Relaxed structures from a DFT study of interstitial O near the interface of amorphous HfO2 on amorphous In3GaZn2O8

They can include metastable forms and reference structures, such as a clean host or a free molecule. Learned potentials proposed many of the starting structures, and made any amorphous part.

A periodic cell (Ga10Hf40In30O161Zn20, charge -2), relaxed in r2SCAN:
261
Lattice="11 0 0 0 11 0 0 0 26.6804" pbc="T T T"
O 7.919 0.974 0.004
In 1.717 9.279 0.235
O 4.372 5.726 0.316
O 5.004 0.08 0.576
O 3.463 8.279 0.701
Ga 0.843 4.125 0.767
In 9.63 1.869 0.932
O 10.529 5.442 0.942
Zn 5.04 1.944 1.081
O 0.428 7.812 1.123
O 7.012 5.36 1.452
Zn 6.927 7.449 1.457
O 7.429 9.669 1.466
O 8.875 7.381 1.608
In 9.607 9.442 1.772
O 0.587 2.641 1.933
In 4.85 9.523 1.934
O 0.691 10.248 1.888
In 1.886 0.979 1.958
O 1.949 5.082 2.011
In 3.661 6.531 2.068
Zn 7.193 0.471 2.151
In 8.894 5.293 2.337
O 3.556 2.196 2.429
Zn 5.925 4.162 2.438
Ga 0.733 6.487 2.413
O 9.22 0.454 2.482
O 6.41 2.317 2.513
O 9.139 3.229 2.768
O 5.37 7.639 2.773
O 3.116 10.439 2.933
Zn 3.022 3.838 3.298
O 2.127 7.371 3.291
O 4.598 5.048 3.466
O 5.789 10.743 3.51
O 10.516 5.948 3.683
In 1.525 9.276 3.682
Zn 4.245 0.88 3.816
O 10.259 9.116 3.881
Zn 7.739 2.43 3.954
In 10.991 3.395 3.984
O 7.892 5.637 4.245
O 0.679 1.29 4.274
In 9.932 0.147 4.504
In 9.229 7.401 4.649
In 5.758 6.591 4.656
O 1.852 3.951 4.801
O 7.272 8.11 4.874
O 7.999 0.707 4.956
In 6.625 9.968 5.282
O 3.491 1.346 5.482
O 9.789 3.66 5.644
O 7.044 3.101 5.679
O 3.828 6.916 5.678
O 1.832 9.317 5.746
Ga 8.082 4.655 5.85
In 1.531 1.149 6.226
In 2.604 5.271 6.22
O 4.731 9.713 6.307
O 6.304 5.518 6.361
O 10.641 0.038 6.517
O 9.889 7.929 6.545
Ga 3.337 8.479 6.505
Ga 4.25 0.412 6.894
Zn 5.492 3.592 6.862
In 7.615 1.425 6.963
Zn 0.304 9.17 6.966
O 7.433 10.348 7.19
O 5.553 1.574 7.415
O 3.819 4.234 7.498
O 8.803 5.302 7.455
O 1.004 5.525 7.47
In 10.57 3.97 7.667
O 2.723 0.288 7.89
O 0.847 2.248 7.92
Ga 9.129 7.045 7.928
O 9.073 2.314 8.081
Zn 6.344 6.053 8.174
O 2.824 8.086 8.238
In 10.307 0.567 8.565
O 7.522 7.547 8.738
O 6.327 4.064 8.798
O 0.488 9.747 8.851
Zn 1.464 6.713 8.97
In 7.013 9.664 9.081
O 10.397 7.004 9.27
Zn 5.409 1.296 9.431
Zn 2.114 1.918 9.361
In 2.637 9.774 9.512
In 4.304 4.439 9.556
O 4.969 10.366 9.576
O 7.282 1.181 9.696
In 8.013 3.34 9.749
O 9.042 10.011 9.718
O 10.041 4.216 9.795
O 5.263 6.409 9.823
O 3.972 2.422 9.884
O 2.635 5.617 10.221
Ga 10.5 8.779 10.245
O 10.423 1.18 10.524
O 2.3 0.427 10.734
O 1.317 7.99 10.688
Ga 9.793 5.884 10.766
In 7.002 7.046 11.006
In 3.749 7.148 11.131
O 1.635 2.929 11.176
O 7.996 5.236 11.155
O 6.644 9.079 11.158
In 8.52 0.539 11.256
O 9.156 7.639 11.321
O 3.544 9.124 11.545
In 10.592 3.003 11.624
Ga 5.144 10.108 11.566
O 8.48 2.669 11.76
Zn 0.763 0.364 11.869
In 3.55 1.893 11.939
O 4.047 4.049 12.085
In 2.018 4.749 12.103
O 10.796 9.667 12.059
O 5.425 0.876 12.211
O 10.861 5.214 12.159
O 5.398 6.722 12.536
In 1.333 8.311 12.768
Zn 8.023 4.19 12.896
O 2.599 6.553 13.137
In 9.131 8.772 13.101
O 8.076 10.682 13.056
O 10.783 1.465 13.168
Ga 4.968 5.069 13.28
O 2.574 0.965 13.56
O 5.196 9.834 13.634
O 6.373 4.029 13.78
O 10.701 7.464 13.848
O 1.186 3.862 13.932
O 7.714 7.651 14.027
Zn 5.862 8.028 13.972
Hf 6.35 0.391 14.25
O 9.189 4.543 14.389
Hf 10.959 5.543 14.364
Zn 3.368 10.346 14.353
O 2.253 8.741 14.607
Zn 9.738 0.679 14.705
Hf 1.153 1.97 14.733
O 4.309 5.26 15.012
O 5.174 1.882 15.098
Hf 3.121 6.988 15.341
O 0.451 10.916 15.4
O 8.059 0.339 15.454
Zn 8.278 6.699 15.557
O 4.885 7.949 15.63
O 10.389 2.391 15.682
Hf 5.808 3.835 15.775
O 1.472 5.867 15.783
O 5.782 10.702 16.125
O 9.99 5.918 16.228
O 2.424 2.372 16.254
O 3.052 10.718 16.28
O 7.484 2.736 16.369
Hf 9.214 3.85 16.433
O 6.994 5.364 16.355
Hf 1.316 9.736 16.756
Hf 4.348 1.128 16.896
O 7.668 7.873 17.034
O 2.438 7.814 17.209
Hf 5.816 8.908 17.198
O 10.772 8.257 17.338
Hf 7.81 0.878 17.391
O 4.706 3.315 17.356
O 0.1 4.08 17.595
Hf 0.631 6.39 17.615
O 9.497 10.665 17.765
Hf 1.961 3.257 17.957
O 8.631 4.634 18.224
O 5.982 1.214 18.34
Hf 7.063 5.992 18.333
O 5.282 7.296 18.318
O 9.189 2.048 18.361
Hf 9.039 8.775 18.377
O 7.193 9.936 18.43
O 4.494 9.894 18.451
O 1.28 10.658 18.528
O 3.36 1.849 18.699
O 2.165 5.151 18.663
O 0.828 2.092 19.162
O 6.016 4.74 19.331
Hf 10.375 0.507 19.428
Hf 3.658 8.125 19.359
Hf 5.271 2.918 19.461
Hf 10.047 3.687 19.46
O 10.696 5.926 19.486
O 8.286 7.169 19.5
O 1.592 7.731 19.774
O 10.219 9.276 19.951
Hf 2.521 0.643 20.116
Hf 6.074 10.608 20.204
O 6.87 2.382 20.538
O 3.673 6.442 20.546
Hf 1.582 5.803 20.611
O 4.577 0.972 20.746
O 5.089 8.81 20.671
O 8.073 10.662 20.749
O 9.834 2.023 20.822
O 8.748 4.566 20.762
O 2.808 9.734 20.772
O 0.532 4.033 21.01
O 0.651 0.182 21.073
O 4.359 3.664 21.146
Hf 9.329 6.435 21.147
Hf 0.796 9.066 21.271
O 2.335 1.981 21.681
O 0.168 7.007 21.901
Hf 7.513 3.498 21.977
Hf 0.385 2.217 22.1
O 8.06 7.723 22.077
Hf 4.459 5.526 22.172
O 6.136 10.163 22.301
O 6.477 5.232 22.368
O 2.322 5.653 22.508
Hf 4.19 9.261 22.532
Hf 8.078 9.707 22.527
Hf 4.163 2.184 22.672
O 2.137 8.549 22.846
O 10.237 9.458 22.791
O 8.945 5.492 23.087
O 3.909 0.162 23.2
O 4.902 7.379 23.233
O 6.197 2.382 23.269
O 8.857 2.729 23.351
O 4.092 4.112 23.601
O 0.629 0.74 23.736
O 0.435 3.32 23.827
Hf 7.322 6.664 23.779
Hf 1.43 6.903 23.788
O 8.581 0.014 24.203
O 7.391 8.639 24.351
Hf 9.708 4.303 24.585
Hf 10.479 10.293 24.623
Hf 7.5 1.775 24.732
O 3.259 2.016 24.663
O 3.924 9.237 24.848
O 0.004 5.962 24.938
O 6.108 0.25 24.993
O 5.842 5.849 24.998
O 2.869 6.308 25.03
O 0.599 8.562 25.221
Hf 4.107 0.183 25.273
Hf 1.161 1.96 25.281
O 8.479 6.22 25.507
Hf 4.538 7.391 25.544
O 8.092 3.531 25.61
Hf 3.869 4.288 25.567
Hf 7.285 9.88 26.036
O 10.818 0.635 26.183
O 10.624 3.191 26.219
O 9.32 9.201 26.224
O 5.356 3.177 26.339
O 2.178 3.557 26.332
Zn 6.785 4.757 26.317
Hf 10.074 7.163 26.335
O 2.359 0.338 26.496
O 6.031 8.322 26.612

A periodic cell (Ga10Hf40In30O161Zn20, charge -2), relaxed in r2SCAN:
261
Lattice="11 0 0 0 11 0 0 0 26.6804" pbc="T T T"
O 7.863 0.952 0.065
In 1.721 9.264 0.22
O 4.389 5.662 0.311
O 4.98 0.071 0.575
O 3.464 8.252 0.693
Ga 0.864 4.128 0.765
In 9.592 1.908 0.925
O 10.531 5.436 0.939
Zn 5.052 1.949 1.062
O 0.439 7.798 1.109
O 6.999 5.383 1.487
Zn 6.929 7.475 1.473
O 7.409 9.646 1.481
O 8.884 7.384 1.6
In 9.603 9.455 1.771
In 1.871 0.979 1.947
O 0.586 2.652 1.938
In 4.834 9.521 1.94
O 0.692 10.235 1.877
O 1.958 5.084 2.009
Zn 7.189 0.467 2.149
In 3.671 6.512 2.053
In 8.899 5.299 2.334
O 3.555 2.197 2.4
Ga 0.741 6.487 2.41
O 9.217 0.461 2.478
O 6.393 2.326 2.517
Zn 5.938 4.173 2.487
O 9.129 3.232 2.765
O 5.358 7.641 2.775
O 3.109 10.447 2.929
Zn 3.024 3.828 3.293
O 2.137 7.372 3.282
O 4.591 5.051 3.488
O 5.786 10.751 3.506
O 10.521 5.952 3.68
In 1.526 9.273 3.677
Zn 4.243 0.894 3.799
O 10.259 9.119 3.878
Zn 7.736 2.428 3.953
In 10.994 3.395 3.977
O 7.899 5.642 4.247
O 0.684 1.288 4.266
In 9.934 0.151 4.5
In 9.233 7.404 4.648
In 5.758 6.602 4.661
O 1.857 3.949 4.797
O 7.276 8.119 4.859
O 8.001 0.711 4.954
In 6.627 9.975 5.276
O 3.496 1.355 5.471
O 9.798 3.665 5.639
O 7.053 3.108 5.68
O 3.833 6.924 5.681
O 1.835 9.321 5.742
Ga 8.092 4.661 5.85
In 1.538 1.152 6.219
In 2.615 5.272 6.21
O 4.735 9.72 6.299
O 6.315 5.529 6.362
O 10.645 0.045 6.514
O 9.894 7.935 6.543
Ga 3.341 8.488 6.504
Ga 4.256 0.421 6.882
Zn 5.502 3.6 6.862
In 7.623 1.428 6.966
Zn 0.308 9.177 6.963
O 7.437 10.35 7.184
O 5.559 1.579 7.409
O 3.829 4.243 7.496
O 8.816 5.306 7.455
O 1.016 5.532 7.461
In 10.585 3.976 7.662
O 2.732 0.292 7.882
O 0.858 2.253 7.914
Ga 9.143 7.048 7.929
O 9.086 2.322 8.074
Zn 6.351 6.064 8.176
O 2.838 8.094 8.239
In 10.323 0.577 8.564
O 7.537 7.552 8.74
O 6.336 4.074 8.796
O 0.5 9.754 8.847
Zn 1.481 6.719 8.962
In 7.027 9.668 9.077
O 10.421 7.015 9.266
Zn 5.417 1.298 9.424
Zn 2.125 1.923 9.357
In 2.65 9.782 9.513
In 4.313 4.447 9.556
O 4.979 10.365 9.575
O 7.292 1.186 9.681
In 8.029 3.352 9.736
O 9.056 10.021 9.713
O 10.059 4.224 9.79
O 5.273 6.421 9.824
O 3.983 2.427 9.876
O 2.644 5.626 10.22
Ga 10.517 8.791 10.243
O 10.439 1.187 10.524
O 2.312 0.432 10.73
O 1.351 8.01 10.687
Ga 9.811 5.894 10.758
In 7.015 7.056 11.009
O 8.011 5.25 11.139
In 3.754 7.162 11.127
In 8.53 0.553 11.245
O 1.646 2.934 11.171
O 6.663 9.087 11.156
O 9.177 7.651 11.313
In 10.606 3.009 11.626
O 3.571 9.136 11.577
Ga 5.168 10.12 11.563
O 8.493 2.68 11.743
Zn 0.78 0.378 11.879
In 3.567 1.898 11.933
O 4.059 4.055 12.069
In 2.03 4.751 12.102
O 10.815 9.676 12.058
O 5.437 0.879 12.208
O 10.876 5.227 12.153
O 5.404 6.726 12.533
In 1.348 8.319 12.772
Zn 8.032 4.203 12.871
O 8.082 10.697 13.041
O 2.606 6.551 13.14
In 9.142 8.789 13.093
O 10.788 1.473 13.176
Ga 4.986 5.067 13.266
O 2.572 0.979 13.545
O 6.383 4.007 13.746
O 5.243 9.849 13.664
O 10.713 7.48 13.846
O 1.189 3.869 13.931
O 7.724 7.64 13.988
Zn 5.875 8.027 13.97
Hf 6.395 0.388 14.271
Zn 3.391 10.355 14.303
O 9.19 4.572 14.365
Hf 10.97 5.557 14.352
O 2.279 8.734 14.611
Zn 9.773 0.68 14.726
Hf 1.165 1.971 14.749
O 4.327 5.244 15.001
O 5.167 1.861 15.082
Hf 3.142 6.968 15.337
O 0.498 10.955 15.425
O 8.123 0.241 15.467
Zn 8.266 6.697 15.53
O 4.899 7.947 15.627
O 10.376 2.407 15.691
Hf 5.822 3.8 15.745
O 1.473 5.868 15.779
O 9.988 5.932 16.219
O 3.142 10.699 16.215
O 5.869 10.748 16.189
O 2.407 2.361 16.292
O 7.507 2.679 16.322
O 7.012 5.335 16.325
Hf 9.187 3.877 16.393
Hf 1.404 9.713 16.731
Hf 4.351 1.134 16.914
O 7.66 7.88 17
O 2.478 7.781 17.216
Hf 5.818 8.906 17.206
O 4.788 3.277 17.347
O 10.804 8.263 17.32
Hf 7.78 0.829 17.39
O 0.018 4.057 17.609
Hf 0.623 6.377 17.608
O 9.476 10.676 17.935
Hf 1.849 3.203 18.007
O 8.582 4.601 18.201
Hf 7.018 5.974 18.321
O 5.26 7.31 18.316
Hf 9.066 8.725 18.331
O 5.981 1.197 18.385
O 4.524 9.917 18.474
O 7.189 9.894 18.488
O 1.577 10.513 18.484
O 9.008 1.996 18.568
O 3.339 1.883 18.71
O 2.107 5.111 18.666
O 0.76 2.066 19.24
O 5.963 4.761 19.348
Hf 3.597 8.155 19.338
Hf 5.246 2.921 19.467
Hf 9.972 3.673 19.466
O 10.656 5.949 19.464
O 8.232 7.155 19.462
Hf 9.835 0.435 19.84
O 1.549 7.736 19.77
Hf 2.395 0.627 20.039
O 10.097 9.136 20.039
Hf 5.992 10.607 20.174
O 3.633 6.463 20.52
O 6.807 2.404 20.599
Hf 1.55 5.811 20.604
O 4.529 0.95 20.722
O 8.681 4.621 20.729
O 5.021 8.818 20.673
O 2.744 9.75 20.823
O 8.134 10.792 20.792
O 0.505 0.163 21.03
O 9.683 2.15 21.028
O 0.485 4.063 21.008
O 4.275 3.66 21.117
Hf 9.301 6.472 21.111
Hf 0.755 9.049 21.283
O 2.298 1.94 21.695
O 0.144 7.002 21.913
Hf 7.558 3.484 22.009
Hf 0.397 2.282 22.118
Hf 4.44 5.509 22.125
O 8.017 7.728 22.072
O 6.136 10.17 22.243
O 6.455 5.2 22.369
O 2.31 5.652 22.494
Hf 4.129 9.251 22.524
Hf 4.145 2.164 22.636
Hf 8.028 9.693 22.614
O 10.179 9.478 22.813
O 2.099 8.537 22.861
O 8.92 5.467 23.081
O 3.916 0.145 23.197
O 4.883 7.367 23.227
O 6.166 2.393 23.29
O 8.773 2.758 23.516
O 4.066 4.108 23.57
O 0.595 0.754 23.738
O 0.416 3.346 23.834
Hf 7.301 6.632 23.755
Hf 1.417 6.877 23.792
O 8.525 0.02 24.265
O 7.381 8.628 24.347
O 3.243 2.008 24.641
Hf 10.442 10.318 24.643
Hf 9.663 4.322 24.657
Hf 7.396 1.839 24.834
O 3.889 9.22 24.853
O 6.079 0.225 24.995
O 5.833 5.822 24.988
O 10.991 5.967 24.951
O 2.86 6.285 25.035
O 0.569 8.572 25.222
Hf 4.084 0.173 25.267
Hf 1.149 1.963 25.281
Hf 3.896 4.241 25.535
O 8.472 6.194 25.5
Hf 4.526 7.372 25.531
O 8.123 3.523 25.805
Hf 7.265 9.883 26.05
O 10.788 0.656 26.198
O 5.417 3.076 26.222
O 10.652 3.199 26.223
O 9.298 9.203 26.235
O 2.203 3.54 26.337
Hf 10.067 7.175 26.341
Zn 6.777 4.797 26.351
O 2.335 0.334 26.484
O 6.028 8.299 26.593

A periodic cell (Ga10Hf40In30O161Zn20, charge -2), relaxed in r2SCAN:
261
Lattice="11 0 0 0 11 0 0 0 26.6804" pbc="T T T"
In 1.767 9.266 0.247
O 4.442 5.763 0.325
O 5.035 0.087 0.56
O 3.534 8.294 0.713
Ga 0.86 4.12 0.752
In 9.643 1.88 0.919
O 10.552 5.439 0.972
Zn 5.035 1.942 1.099
O 0.482 7.796 1.135
O 7.059 5.365 1.415
Zn 6.954 7.454 1.41
O 7.421 9.681 1.435
O 8.905 7.396 1.607
In 9.617 9.451 1.778
O 0.606 2.644 1.929
O 0.709 10.238 1.89
In 1.895 0.976 1.951
O 1.988 5.086 1.984
In 4.889 9.546 1.953
Zn 7.208 0.481 2.129
In 3.69 6.546 2.075
O 3.564 2.188 2.446
Zn 5.94 4.172 2.37
In 8.912 5.298 2.351
Ga 0.763 6.471 2.427
O 9.227 0.459 2.47
O 6.446 2.325 2.482
O 9.154 3.23 2.773
O 5.417 7.646 2.75
O 3.132 10.434 2.931
Zn 3.042 3.848 3.292
O 2.155 7.366 3.303
O 4.632 5.049 3.438
O 5.802 10.765 3.517
O 10.533 5.957 3.696
In 1.534 9.271 3.68
Zn 4.235 0.874 3.839
Zn 7.739 2.437 3.95
O 10.263 9.123 3.884
In 0.001 3.392 3.99
O 7.902 5.646 4.247
O 0.683 1.294 4.28
In 9.934 0.154 4.505
In 5.774 6.59 4.647
In 9.238 7.408 4.655
O 1.861 3.979 4.782
O 7.279 8.117 4.878
O 8.002 0.713 4.952
In 6.629 9.973 5.29
O 3.483 1.348 5.498
O 9.789 3.659 5.646
O 7.037 3.105 5.672
O 3.837 6.919 5.671
O 1.831 9.322 5.744
Ga 8.081 4.656 5.85
In 1.523 1.137 6.239
In 2.597 5.284 6.225
O 4.729 9.719 6.305
O 6.302 5.519 6.358
O 10.633 0.037 6.52
Ga 3.337 8.48 6.501
O 9.884 7.935 6.553
Ga 4.247 0.413 6.91
Zn 5.485 3.597 6.862
In 7.606 1.435 6.957
Zn 0.304 9.171 6.97
O 7.429 10.359 7.195
O 5.547 1.581 7.423
O 3.813 4.242 7.498
O 8.797 5.306 7.452
O 0.992 5.526 7.473
In 10.557 3.97 7.677
O 2.715 0.282 7.897
O 0.834 2.247 7.924
Ga 9.107 7.051 7.928
O 9.056 2.318 8.085
Zn 6.325 6.052 8.175
O 2.803 8.086 8.225
In 10.284 0.568 8.569
O 7.497 7.553 8.733
O 6.313 4.066 8.8
O 0.469 9.753 8.852
Zn 1.444 6.714 8.976
In 6.995 9.673 9.088
O 10.365 7.007 9.278
Zn 5.397 1.302 9.443
Zn 2.093 1.913 9.371
In 2.619 9.767 9.514
In 4.287 4.434 9.56
O 4.96 10.372 9.575
O 7.268 1.186 9.717
O 9.021 10.016 9.722
In 7.994 3.337 9.762
O 10.017 4.217 9.801
O 5.245 6.405 9.83
O 3.951 2.418 9.892
O 2.616 5.611 10.221
Ga 10.471 8.782 10.242
O 10.397 1.19 10.525
O 2.278 0.422 10.741
O 1.288 7.99 10.672
Ga 9.763 5.885 10.771
In 6.977 7.05 11.005
In 3.732 7.133 11.146
O 1.611 2.921 11.184
O 7.968 5.236 11.166
O 6.633 9.088 11.167
In 8.504 0.54 11.277
O 9.118 7.636 11.333
O 3.524 9.115 11.51
In 10.567 3.008 11.637
Ga 5.119 10.098 11.574
O 8.456 2.675 11.776
Zn 0.733 0.36 11.863
In 3.519 1.888 11.95
O 10.758 9.666 12.046
O 4.031 4.049 12.087
In 1.995 4.741 12.105
O 5.395 0.874 12.223
O 10.838 5.221 12.158
O 5.39 6.738 12.555
In 1.302 8.31 12.744
Zn 8.002 4.195 12.918
O 2.572 6.543 13.117
In 9.1 8.771 13.112
O 8.061 10.697 13.088
O 10.742 1.45 13.163
Ga 4.942 5.08 13.283
O 2.546 0.959 13.577
O 5.149 9.822 13.627
O 6.353 4.061 13.809
O 10.681 7.474 13.843
O 1.141 3.849 13.924
Zn 5.83 8.027 14.023
O 7.694 7.724 14.132
Hf 6.286 0.396 14.25
O 9.19 4.522 14.399
Hf 10.932 5.553 14.364
Zn 3.32 10.344 14.399
O 2.247 8.736 14.546
Zn 9.679 0.657 14.705
Hf 1.094 1.961 14.725
O 4.27 5.283 15.004
O 5.15 1.919 15.102
Hf 3.066 7.009 15.332
O 0.381 10.884 15.391
O 7.978 0.406 15.468
O 10.347 2.37 15.697
Zn 8.283 6.835 15.695
O 4.84 7.949 15.687
Hf 5.773 3.896 15.796
O 1.446 5.855 15.78
O 5.671 10.685 16.1
O 2.403 2.365 16.215
O 9.972 5.97 16.219
O 2.957 10.7 16.341
O 7.442 2.812 16.4
Hf 9.206 3.872 16.439
O 6.928 5.455 16.365
Hf 4.244 1.162 16.838
Hf 1.183 9.737 16.821
O 2.291 7.843 17.15
O 7.647 7.998 17.155
Hf 5.783 8.936 17.228
Hf 7.775 0.936 17.387
O 4.598 3.404 17.362
O 10.677 8.288 17.497
O 0.103 4.117 17.556
Hf 0.601 6.452 17.618
O 9.461 10.694 17.772
Hf 1.956 3.308 17.916
O 5.88 1.274 18.25
O 8.642 4.716 18.209
O 9.159 2.148 18.319
Hf 7.013 5.99 18.364
O 5.252 7.328 18.385
O 4.472 9.9 18.537
O 7.106 10.063 18.494
O 1.13 10.66 18.588
O 3.279 1.84 18.657
O 2.208 5.148 18.693
Hf 8.947 8.874 18.665
O 0.815 2.197 19.2
Hf 10.248 0.659 19.407
Hf 5.176 2.926 19.423
O 6.057 4.676 19.396
Hf 10.078 3.799 19.462
O 10.769 5.882 19.494
O 8.141 7.144 19.528
Hf 3.731 8.168 19.504
O 1.71 7.703 19.823
Hf 2.392 0.679 20.108
Hf 5.961 10.798 20.129
O 10.184 8.405 20.245
O 6.804 2.205 20.443
O 8.823 10.453 20.359
O 3.79 6.472 20.65
O 4.454 1.044 20.691
Hf 1.665 5.772 20.652
O 9.728 2.162 20.823
O 8.757 4.652 20.759
O 2.746 9.795 20.827
O 5.085 8.992 20.861
O 0.507 0.165 21.036
O 0.555 4.043 21.073
Hf 9.414 6.566 21.102
O 4.343 3.671 21.165
Hf 0.792 9.011 21.291
O 2.278 1.931 21.741
Hf 7.555 3.413 21.815
O 0.303 6.895 21.99
O 8.016 7.747 22.025
O 6.677 10.64 21.959
Hf 0.315 2.25 22.116
Hf 4.548 5.495 22.248
O 6.56 5.167 22.381
Hf 8.312 9.695 22.396
O 2.419 5.609 22.555
Hf 4.028 9.209 22.623
Hf 4.168 2.17 22.657
O 10.364 9.4 22.842
O 2.137 8.518 22.874
O 9.061 5.626 23.101
O 4.131 0.114 23.166
O 6.238 2.372 23.195
O 8.905 2.765 23.259
O 4.942 7.416 23.277
O 4.152 4.052 23.648
O 0.64 0.738 23.743
O 0.455 3.328 23.839
Hf 7.392 6.686 23.754
Hf 1.44 6.826 23.811
O 8.694 0.032 24.135
O 7.542 8.703 24.247
Hf 9.718 4.33 24.547
Hf 7.555 1.754 24.628
O 3.255 1.923 24.62
Hf 10.536 10.286 24.666
O 3.868 9.237 24.873
O 6.166 0.23 24.954
O 5.878 5.849 24.966
O 0.064 5.917 25.01
O 2.921 6.275 25.05
O 0.644 8.527 25.242
Hf 4.16 0.176 25.288
Hf 1.187 1.955 25.275
O 8.094 3.519 25.517
O 8.512 6.228 25.518
Hf 3.894 4.322 25.598
Hf 4.58 7.387 25.553
Hf 7.362 9.889 25.981
O 10.871 0.635 26.206
O 10.631 3.202 26.212
O 9.376 9.21 26.239
O 2.212 3.538 26.326
Zn 6.832 4.755 26.277
O 5.352 3.205 26.393
Hf 10.116 7.153 26.363
O 2.4 0.326 26.511
O 6.132 8.308 26.497
O 7.977 0.97 26.613
